Relaxed point defects in GaAsO4 (P3121)

Each is one defect in a periodic cell, named by the atoms that it adds and removes. Nearby atoms may have rearranged, and its site needn't be the most stable one. Unless it was free, the lattice is the bulk crystal's, which may come from another functional.

One O vacancy (As12Ga12O47, charge +2), loosely relaxed in r2SCAN:
71
Lattice="9.9983 0 0 4.9991 8.6588 0 0 0 11.4388" pbc="T T T"
Ga 4.054 6.59 0.083
Ga 8.861 6.946 0.186
O 8.156 2.468 0.438
O 3.249 2.689 0.53
O 5.755 6.935 0.627
O 10.671 7.034 0.621
O 10.615 2.006 1.431
O 5.561 1.634 1.485
O 13.073 5.999 1.53
O 8.112 6.125 1.637
As 8.982 2.026 1.845
As 3.944 1.954 1.88
As 6.47 6.304 2.026
As 11.476 6.33 1.951
O 3.27 0.454 2.303
O 8.512 0.494 2.422
O 5.874 4.768 2.384
O 10.811 4.858 2.454
O 8.652 3.052 3.168
O 3.729 2.936 3.252
O 6.19 7.339 3.337
O 11.315 7.35 3.294
Ga 7.292 0.158 3.74
Ga 2.23 0.126 3.768
Ga 4.74 4.369 3.757
Ga 9.593 4.494 3.754
O 3.787 5.883 4.249
O 6.122 1.437 4.3
O 1.134 1.535 4.278
O 8.46 5.761 4.409
O 5.629 3.945 5.326
O 8.172 8.372 5.31
O 10.606 3.996 5.385
O 13.223 8.315 5.395
As 6.191 2.401 5.694
As 11.211 2.376 5.73
As 13.844 6.694 5.717
As 8.689 6.818 5.722
O 10.351 6.872 6.088
O 7.806 2.477 6.227
O 2.731 2.764 6.332
O 5.326 7.1 6.391
Ga 11.167 5.369 6.71
Ga 8.613 0.962 6.84
O 12.926 5.834 6.84
O 5.384 1.616 6.95
O 10.341 1.566 6.928
O 7.977 6.149 7.092
Ga 3.729 1.907 7.65
Ga 6.298 6.328 7.787
O 5.672 4.648 8.148
O 3.023 0.32 8.192
O 10.606 4.532 8.236
O 13.194 8.589 8.262
O 3.729 2.979 9.137
O 11.39 6.856 9.18
O 6.178 7.385 9.295
As 4.802 4.22 9.539
As 2.145 0.08 9.626
As 12.248 8.321 9.63
As 10.552 5.357 9.709
O 6.198 0.938 9.968
O 1.193 1.431 10.002
O 3.868 5.529 10.047
O 8.995 5.833 10.121
O 5.873 3.801 10.771
O 11.232 4.42 10.925
O 8.188 8.501 10.946
O 13.245 8.146 10.964
Ga 6.414 2.162 11.379
Ga 11.51 2.63 11.365

One O vacancy (As12Ga12O47, charge +1, atomic moments summing to 0.8 μB), loosely relaxed in r2SCAN:
71
Lattice="9.9983 0 0 4.9991 8.6588 0 0 0 11.4388" pbc="T T T"
Ga 3.894 6.703 0.017
Ga 8.906 6.725 0.02
Ga 1.461 2.386 0.052
O 8.175 2.573 0.512
O 3.195 2.622 0.575
O 5.62 6.986 0.566
O 10.629 6.966 0.603
O 5.576 1.713 1.489
O 10.555 1.713 1.509
O 8.012 6.038 1.472
O 13.029 6.032 1.505
As 3.957 1.949 1.928
As 8.931 1.953 1.899
As 6.4 6.305 1.903
As 11.413 6.276 1.934
O 5.768 4.794 2.331
O 3.346 0.434 2.357
O 8.33 0.441 2.386
O 10.785 4.77 2.366
O 8.675 2.977 3.225
O 3.721 2.965 3.267
O 6.212 7.302 3.26
O 11.247 7.267 3.306
Ga 2.268 0.043 3.793
Ga 7.216 0.07 3.782
Ga 4.719 4.411 3.774
Ga 9.714 4.376 3.806
O 1.199 1.442 4.314
O 6.076 1.379 4.343
O 3.691 5.834 4.366
O 8.648 5.759 4.359
O 10.714 3.936 5.293
O 5.693 3.954 5.285
O 8.225 8.275 5.31
O 13.271 8.341 5.391
As 6.237 2.411 5.682
As 11.346 2.424 5.688
As 8.836 6.753 5.717
As 13.853 6.715 5.786
O 7.88 2.527 6.111
O 2.919 2.675 6.232
O 10.457 6.956 6.162
O 5.431 7.044 6.272
Ga 8.767 1.07 6.745
O 10.482 1.636 6.932
O 5.505 1.694 7.022
O 13.012 6.045 7.068
O 8.071 6.05 7.056
Ga 3.806 1.934 7.668
Ga 6.375 6.286 7.692
Ga 11.267 6.262 7.655
O 3.136 0.318 8.193
O 10.772 4.599 8.245
O 5.677 4.664 8.178
O 8.384 0.205 8.277
O 11.175 7.426 9.082
O 3.753 3.006 9.16
O 6.22 7.35 9.179
As 12.264 8.641 9.529
As 4.747 4.313 9.554
As 9.767 4.27 9.589
As 7.217 8.656 9.58
O 6.376 1.377 9.877
O 8.829 5.656 9.945
O 1.246 1.309 10.015
O 3.736 5.594 9.995
O 5.774 4.002 10.867
O 8.237 8.337 10.895
O 13.154 8.293 10.92
O 10.768 4.009 10.955
Ga 6.416 2.379 11.433
